Relaxed structures from a DFT study of CHCHCH adsorbed on N/Ti-terminated TiN(100)

They can include metastable forms and reference structures, such as a clean host or a free molecule. Learned potentials proposed many of the starting structures, and made any amorphous part.

A slab (C3H3N48Ti48), relaxed in rev-vdW-DF2 with the first 48 atoms held:
102
Lattice="10.7848 0 0 -4.148 9.9552 0 0 0 22.5" pbc="T T F"
N 0.01 0 6
Ti 2.084 0.415 6
N 4.158 0.83 6
Ti 6.232 1.244 6
N 8.306 1.659 6
Ti -0.405 2.074 6
N 1.669 2.489 6
Ti 3.743 2.904 6
N 5.817 3.318 6
Ti 7.891 3.733 6
N -0.82 4.148 6
Ti 1.254 4.563 6
N 3.328 4.978 6
Ti 5.402 5.392 6
N 7.476 5.807 6
Ti -1.234 6.222 6
N 0.84 6.637 6
Ti 2.914 7.052 6
N 4.988 7.466 6
Ti 7.062 7.881 6
N -1.649 8.296 6
Ti 0.425 8.711 6
N 2.499 9.126 6
Ti 4.573 9.54 6
Ti 0.01 0 8.115
N 2.084 0.415 8.115
Ti 4.158 0.83 8.115
N 6.232 1.244 8.115
Ti 8.306 1.659 8.115
N -0.405 2.074 8.115
Ti 1.669 2.489 8.115
N 3.743 2.904 8.115
Ti 5.817 3.318 8.115
N 7.891 3.733 8.115
Ti -0.82 4.148 8.115
N 1.254 4.563 8.115
Ti 3.328 4.978 8.115
N 5.402 5.392 8.115
Ti 7.476 5.807 8.115
N -1.234 6.222 8.115
Ti 0.84 6.637 8.115
N 2.914 7.052 8.115
Ti 4.988 7.466 8.115
N 7.062 7.881 8.115
Ti -1.649 8.296 8.115
N 0.425 8.711 8.115
Ti 2.499 9.126 8.115
N 4.573 9.54 8.115
Ti 2.07 0.407 10.206
N 4.161 0.834 10.237
Ti 6.274 1.252 10.227
Ti -0.439 2.05 10.237
N 1.663 2.489 10.241
Ti 3.746 2.909 10.208
N 5.815 3.319 10.237
Ti 7.891 3.701 10.213
N -0.819 4.147 10.243
Ti 1.257 4.569 10.211
N 3.326 4.976 10.237
Ti 5.397 5.394 10.219
N 7.478 5.804 10.237
Ti -1.23 6.227 10.209
N 0.84 6.639 10.238
Ti 2.919 7.056 10.233
N 4.989 7.471 10.239
Ti 7.055 7.902 10.22
N -1.647 8.296 10.237
Ti 0.431 8.713 10.226
N 0.009 0.001 10.262
N 8.309 1.652 10.259
N 2.506 9.13 10.25
Ti 4.594 9.563 10.259
Ti 4.144 0.845 12.222
Ti 1.673 2.501 12.228
Ti 5.783 3.338 12.231
Ti -0.8 4.163 12.235
Ti 3.312 4.97 12.231
Ti 7.494 5.807 12.219
Ti 0.838 6.629 12.233
Ti 4.986 7.362 12.236
Ti -1.628 8.287 12.228
Ti 2.408 9.124 12.242
Ti 0.087 0.009 12.32
N 6.195 1.249 12.343
N 7.086 7.86 12.328
N 2.086 0.422 12.389
N -0.39 2.095 12.355
N 3.735 2.906 12.377
N 7.882 3.765 12.386
N 1.252 4.564 12.381
N 5.401 5.384 12.396
N -1.231 6.224 12.378
N 2.911 7.059 12.395
N 0.418 8.716 12.395
Ti 8.252 1.803 12.452
N 4.577 9.513 12.486
C 5.161 9.36 13.796
H 5.375 8.313 14.153
C 8.311 1.499 14.537
C 8.892 0.31 14.854
H 8.033 2.166 15.365
H 4.981 9.942 15.88

A slab (C3H3N48Ti48), relaxed in rev-vdW-DF2 with the first 48 atoms held:
102
Lattice="10.7848 0 0 -4.148 9.9552 0 0 0 22.5" pbc="T T F"
N 0.01 0 6
Ti 2.084 0.415 6
N 4.158 0.83 6
Ti 6.232 1.244 6
N 8.306 1.659 6
Ti -0.405 2.074 6
N 1.669 2.489 6
Ti 3.743 2.904 6
N 5.817 3.318 6
Ti 7.891 3.733 6
N -0.82 4.148 6
Ti 1.254 4.563 6
N 3.328 4.978 6
Ti 5.402 5.392 6
N 7.476 5.807 6
Ti -1.234 6.222 6
N 0.84 6.637 6
Ti 2.914 7.052 6
N 4.988 7.466 6
Ti 7.062 7.881 6
N -1.649 8.296 6
Ti 0.425 8.711 6
N 2.499 9.126 6
Ti 4.573 9.54 6
Ti 0.01 0 8.115
N 2.084 0.415 8.115
Ti 4.158 0.83 8.115
N 6.232 1.244 8.115
Ti 8.306 1.659 8.115
N -0.405 2.074 8.115
Ti 1.669 2.489 8.115
N 3.743 2.904 8.115
Ti 5.817 3.318 8.115
N 7.891 3.733 8.115
Ti -0.82 4.148 8.115
N 1.254 4.563 8.115
Ti 3.328 4.978 8.115
N 5.402 5.392 8.115
Ti 7.476 5.807 8.115
N -1.234 6.222 8.115
Ti 0.84 6.637 8.115
N 2.914 7.052 8.115
Ti 4.988 7.466 8.115
N 7.062 7.881 8.115
Ti -1.649 8.296 8.115
N 0.425 8.711 8.115
Ti 2.499 9.126 8.115
N 4.573 9.54 8.115
N 0.01 0.008 10.24
Ti 2.086 0.403 10.208
N 4.161 0.825 10.245
Ti 6.233 1.264 10.221
N 8.306 1.666 10.25
Ti -0.416 2.096 10.225
N 1.671 2.482 10.239
Ti 3.742 2.933 10.225
N 5.817 3.327 10.25
Ti 7.904 3.738 10.227
Ti 1.256 4.58 10.201
Ti 5.367 5.382 10.215
N 7.474 5.81 10.242
Ti -1.194 6.208 10.234
Ti 2.884 7.014 10.236
N 4.984 7.47 10.239
Ti 7.074 7.889 10.214
N -1.642 8.289 10.244
Ti 0.43 8.666 10.238
N 2.498 9.127 10.249
Ti 4.577 9.553 10.222
N -0.818 4.149 10.265
N 3.321 4.976 10.264
N 0.842 6.629 10.3
Ti 0.01 0.001 12.229
Ti 4.162 0.831 12.231
Ti 8.308 1.678 12.248
Ti 1.675 2.457 12.227
Ti 5.798 3.328 12.244
N 1.269 4.484 12.195
Ti 7.474 5.814 12.222
Ti 4.992 7.477 12.22
Ti -1.644 8.303 12.235
Ti 2.498 9.133 12.236
N -1.312 6.27 12.282
N 2.964 7.13 12.283
N 2.09 0.411 12.382
N 6.228 1.252 12.386
N -0.4 2.076 12.393
N 3.739 2.898 12.391
N 7.894 3.747 12.391
N 5.389 5.4 12.383
N 7.056 7.885 12.377
N 0.433 8.687 12.412
N 4.576 9.552 12.379
Ti -0.767 4.168 12.458
Ti 3.268 4.975 12.459
Ti 0.859 6.533 12.555
C -0.155 5.125 14.264
C 2.341 5.62 14.268
H -1.037 5.496 14.819
C 1.048 5.595 14.838
H 3.013 6.299 14.826
H 0.938 6.141 15.792

A slab (C3H3N48Ti48), relaxed in rev-vdW-DF2 with the first 48 atoms held:
102
Lattice="10.7848 0 0 -4.148 9.9552 0 0 0 22.5" pbc="T T F"
N 0.01 0 6
Ti 2.084 0.415 6
N 4.158 0.83 6
Ti 6.232 1.244 6
N 8.306 1.659 6
Ti -0.405 2.074 6
N 1.669 2.489 6
Ti 3.743 2.904 6
N 5.817 3.318 6
Ti 7.891 3.733 6
N -0.82 4.148 6
Ti 1.254 4.563 6
N 3.328 4.978 6
Ti 5.402 5.392 6
N 7.476 5.807 6
Ti -1.234 6.222 6
N 0.84 6.637 6
Ti 2.914 7.052 6
N 4.988 7.466 6
Ti 7.062 7.881 6
N -1.649 8.296 6
Ti 0.425 8.711 6
N 2.499 9.126 6
Ti 4.573 9.54 6
Ti 0.01 0 8.115
N 2.084 0.415 8.115
Ti 4.158 0.83 8.115
N 6.232 1.244 8.115
Ti 8.306 1.659 8.115
N -0.405 2.074 8.115
Ti 1.669 2.489 8.115
N 3.743 2.904 8.115
Ti 5.817 3.318 8.115
N 7.891 3.733 8.115
Ti -0.82 4.148 8.115
N 1.254 4.563 8.115
Ti 3.328 4.978 8.115
N 5.402 5.392 8.115
Ti 7.476 5.807 8.115
N -1.234 6.222 8.115
Ti 0.84 6.637 8.115
N 2.914 7.052 8.115
Ti 4.988 7.466 8.115
N 7.062 7.881 8.115
Ti -1.649 8.296 8.115
N 0.425 8.711 8.115
Ti 2.499 9.126 8.115
N 4.573 9.54 8.115
N 0.01 0 10.242
Ti 2.053 0.41 10.222
N 4.155 0.826 10.245
Ti 6.243 1.237 10.222
Ti -0.398 2.044 10.222
N 1.67 2.49 10.246
Ti 3.749 2.9 10.219
N 5.819 3.322 10.245
Ti 7.891 3.733 10.219
N -0.822 4.144 10.245
Ti 1.248 4.566 10.219
N 3.327 4.976 10.246
Ti 5.396 5.422 10.222
Ti -1.245 6.229 10.222
N 0.842 6.64 10.245
Ti 2.944 7.057 10.221
N 4.988 7.467 10.242
Ti 7.021 7.908 10.231
Ti 0.425 8.711 10.218
Ti 4.613 9.514 10.231
N 8.312 1.651 10.253
N 7.47 5.815 10.253
N -1.659 8.299 10.253
N 2.509 9.123 10.253
Ti 4.168 0.829 12.233
Ti 8.314 1.662 12.245
Ti 1.67 2.489 12.237
Ti 5.821 3.309 12.233
Ti -0.824 4.157 12.233
Ti 3.328 4.977 12.237
Ti 7.468 5.805 12.245
Ti 0.83 6.637 12.233
Ti -1.649 8.304 12.245
Ti 2.499 9.117 12.245
N 7.071 7.874 12.325
N 4.563 9.547 12.325
N 2.103 0.428 12.364
N 6.238 1.24 12.385
N -0.4 2.097 12.364
N 3.745 2.902 12.381
N 7.891 3.733 12.383
N 1.252 4.564 12.381
N 5.397 5.37 12.365
N -1.241 6.226 12.385
N 2.895 7.038 12.364
N 0.425 8.711 12.383
Ti 4.989 7.469 12.516
Ti -4.14 9.952 12.516
C 5.132 7.678 14.572
C 6.505 9.742 14.571
H 0.355 0.515 15.246
H 4.649 6.949 15.246
C 5.818 8.71 15.226
H 5.817 8.711 16.331

A slab (C3H3N48Ti48), relaxed in rev-vdW-DF2 with the first 48 atoms held:
102
Lattice="10.7848 0 0 -4.148 9.9552 0 0 0 22.5" pbc="T T F"
N 0.01 0 6
Ti 2.084 0.415 6
N 4.158 0.83 6
Ti 6.232 1.244 6
N 8.306 1.659 6
Ti -0.405 2.074 6
N 1.669 2.489 6
Ti 3.743 2.904 6
N 5.817 3.318 6
Ti 7.891 3.733 6
N -0.82 4.148 6
Ti 1.254 4.563 6
N 3.328 4.978 6
Ti 5.402 5.392 6
N 7.476 5.807 6
Ti -1.234 6.222 6
N 0.84 6.637 6
Ti 2.914 7.052 6
N 4.988 7.466 6
Ti 7.062 7.881 6
N -1.649 8.296 6
Ti 0.425 8.711 6
N 2.499 9.126 6
Ti 4.573 9.54 6
Ti 0.01 0 8.115
N 2.084 0.415 8.115
Ti 4.158 0.83 8.115
N 6.232 1.244 8.115
Ti 8.306 1.659 8.115
N -0.405 2.074 8.115
Ti 1.669 2.489 8.115
N 3.743 2.904 8.115
Ti 5.817 3.318 8.115
N 7.891 3.733 8.115
Ti -0.82 4.148 8.115
N 1.254 4.563 8.115
Ti 3.328 4.978 8.115
N 5.402 5.392 8.115
Ti 7.476 5.807 8.115
N -1.234 6.222 8.115
Ti 0.84 6.637 8.115
N 2.914 7.052 8.115
Ti 4.988 7.466 8.115
N 7.062 7.881 8.115
Ti -1.649 8.296 8.115
N 0.425 8.711 8.115
Ti 2.499 9.126 8.115
N 4.573 9.54 8.115
Ti 2.08 0.421 10.209
N 4.155 0.829 10.238
Ti 6.233 1.257 10.222
N 8.304 1.663 10.239
Ti -0.418 2.086 10.231
N 1.665 2.49 10.238
Ti 3.743 2.906 10.211
N -0.831 4.149 10.249
Ti 1.242 4.562 10.226
N 3.332 4.979 10.241
Ti 5.444 5.384 10.236
Ti -1.273 6.211 10.228
N 0.837 6.638 10.235
Ti 2.924 7.048 10.205
N 4.99 7.462 10.241
Ti 7.066 7.857 10.216
N -1.648 8.301 10.238
Ti 0.428 8.711 10.206
N 2.5 9.123 10.235
Ti 4.574 9.544 10.219
N -4.136 9.953 10.238
N 5.814 3.319 10.263
Ti 7.867 3.745 10.258
N 7.475 5.8 10.259
Ti 4.148 0.817 12.226
Ti 8.342 1.562 12.237
Ti 1.669 2.482 12.232
Ti -0.738 4.188 12.243
Ti 3.311 4.986 12.231
Ti 0.85 6.654 12.222
Ti 4.961 7.478 12.236
Ti -1.624 8.318 12.23
Ti 2.486 9.115 12.223
Ti -4.121 9.954 12.227
N 6.217 1.213 12.332
Ti 5.738 3.296 12.318
N -1.203 6.245 12.348
N 2.084 0.422 12.381
N -0.409 2.084 12.389
N 3.736 2.902 12.392
N 1.26 4.571 12.395
N 5.381 5.401 12.351
N 2.915 7.051 12.376
N 7.064 7.918 12.389
N 0.426 8.715 12.377
N 4.574 9.529 12.396
N 7.894 3.706 12.485
Ti 7.471 5.965 12.451
C 7.412 3.345 13.796
H 7.614 2.296 14.153
C 7.536 5.661 14.536
C 7.454 4.34 14.853
H 7.539 6.384 15.364
H 7.359 3.952 15.88
